Relaxed structures: P63mc CdSe(10-10) on P4/nbm BaAl2Te4(100)

2 cells of CdSe(10-10) on 1 of BaAl2Te4(100), with [0001] along [001]; the film is strained by −1.3% and −4.7% in the plane and +3.3% along its normal. The learned potential PET-MAD placed the film on the substrate, for up to three pairs of terminations. DFT then relaxed up to 6 Å on each side of the interface, with the rest of the substrate held and the rest of the film rigid, and the same atoms of each slab alone.

The interface (10 Al, 5 Ba, 24 Cd, 24 Se and 20 Te atoms), relaxed in r2SCAN+rVV10:
83
Lattice="6.7176 0 0 0 8.5429 0 0 0 57.6" pbc="T T F"
Te 1.679 2.79 7.157
Te 5.042 5.761 7.156
Al 3.36 4.275 8.544
Al 6.717 4.273 8.517
Ba 6.716 0 8.766
Te 5.037 2.844 10
Te 1.68 5.702 10.001
Te 1.693 1.444 11.469
Te 5.026 7.101 11.466
Al 0 0 12.891
Al 3.359 0 12.891
Ba 0 4.271 12.891
Te 5.028 1.436 14.326
Te 1.69 7.107 14.326
Te 1.69 2.836 15.727
Te 5.028 5.707 15.727
Ba 0 0 17.162
Al 0 4.271 17.162
Al 3.359 4.271 17.162
Te 5.028 2.836 18.598
Te 1.69 5.707 18.598
Te 1.69 1.436 19.998
Te 5.028 7.107 19.998
Al 0 0 21.434
Al 3.359 0 21.434
Ba 0 4.271 21.434
Te 5.027 1.412 22.895
Te 1.687 7.12 22.872
Te 5.124 5.721 24.233
Te 1.594 2.734 24.275
Al 3.371 4.225 25.478
Al 0.054 4.316 25.763
Ba 0.027 8.519 25.817
Te 1.894 5.819 26.866
Te 4.938 2.871 27.099
Se 0.66 8.002 29.328
Se 0.885 3.518 29.462
Cd 3.448 3.577 29.618
Cd 3.09 7.843 30.102
Cd 0.276 5.729 30.688
Se 4.264 1.44 30.945
Cd 0.201 1.508 30.915
Se 4.319 5.714 30.875
Se 0.896 5.729 33.308
Se 0.928 1.439 33.425
Cd 3.523 5.712 33.422
Cd 3.544 1.456 33.461
Cd 0.198 3.579 34.718
Cd 0.198 7.851 34.718
Se 4.295 3.586 34.753
Se 4.295 7.857 34.753
Se 0.938 3.58 37.25
Se 0.938 7.851 37.25
Cd 3.558 3.586 37.286
Cd 3.558 7.857 37.286
Cd 0.198 1.444 38.589
Se 4.295 1.45 38.624
Cd 0.198 5.715 38.589
Se 4.295 5.721 38.624
Se 0.938 1.444 41.12
Se 0.938 5.716 41.12
Cd 3.558 1.45 41.156
Cd 3.558 5.721 41.156
Cd 0.198 3.579 42.46
Se 4.295 3.586 42.495
Cd 0.198 7.851 42.46
Se 4.295 7.857 42.495
Se 0.938 3.58 44.991
Cd 3.558 3.586 45.027
Se 0.938 7.851 44.991
Cd 3.558 7.857 45.027
Cd 0.128 1.443 46.254
Cd 0.128 5.714 46.254
Se 4.231 1.45 46.415
Se 4.231 5.721 46.415
Se 0.906 1.442 48.777
Se 0.906 5.714 48.777
Cd 3.57 1.444 49.022
Cd 3.57 5.715 49.022
Cd 6.399 3.577 49.545
Cd 6.399 7.848 49.545
Se 4.063 3.58 50.464
Se 4.063 7.852 50.464

The strained slab of P63mc CdSe(10-10) alone (24 Cd and 24 Se atoms), relaxed in r2SCAN+rVV10:
48
Lattice="6.7176 0 0 0 8.5429 0 0 0 34.56" pbc="T T F"
Se 0.71 3.584 6.689
Se 0.711 7.856 6.688
Cd 3.045 3.582 7.609
Cd 3.047 7.854 7.607
Cd 0.217 1.448 8.13
Cd 0.216 5.72 8.128
Se 4.272 1.447 8.378
Se 4.272 5.72 8.378
Se 0.878 1.446 10.738
Se 0.878 5.718 10.737
Cd 3.493 1.45 10.899
Cd 3.491 5.721 10.9
Cd 0.207 3.581 12.126
Cd 0.207 7.852 12.126
Se 4.303 3.587 12.161
Se 4.303 7.858 12.161
Se 0.947 3.581 14.657
Cd 3.567 3.587 14.693
Se 0.947 7.853 14.657
Cd 3.567 7.858 14.693
Cd 0.207 1.445 15.997
Se 4.303 1.451 16.032
Cd 0.207 5.716 15.997
Se 4.303 5.723 16.032
Se 0.947 1.446 18.528
Se 0.947 5.717 18.528
Cd 3.567 1.451 18.564
Cd 3.567 5.723 18.564
Cd 0.207 3.581 19.868
Se 4.303 3.587 19.903
Cd 0.207 7.852 19.868
Se 4.303 7.858 19.903
Se 0.947 3.581 22.399
Cd 3.567 3.587 22.435
Se 0.947 7.853 22.399
Cd 3.567 7.858 22.435
Cd 0.137 1.444 23.662
Cd 0.137 5.716 23.662
Se 4.24 1.451 23.823
Se 4.24 5.723 23.823
Se 0.915 1.443 26.185
Se 0.915 5.715 26.185
Cd 3.579 1.445 26.43
Cd 3.579 5.717 26.43
Cd 6.408 3.578 26.953
Cd 6.408 7.849 26.953
Se 4.072 3.582 27.872
Se 4.072 7.853 27.872
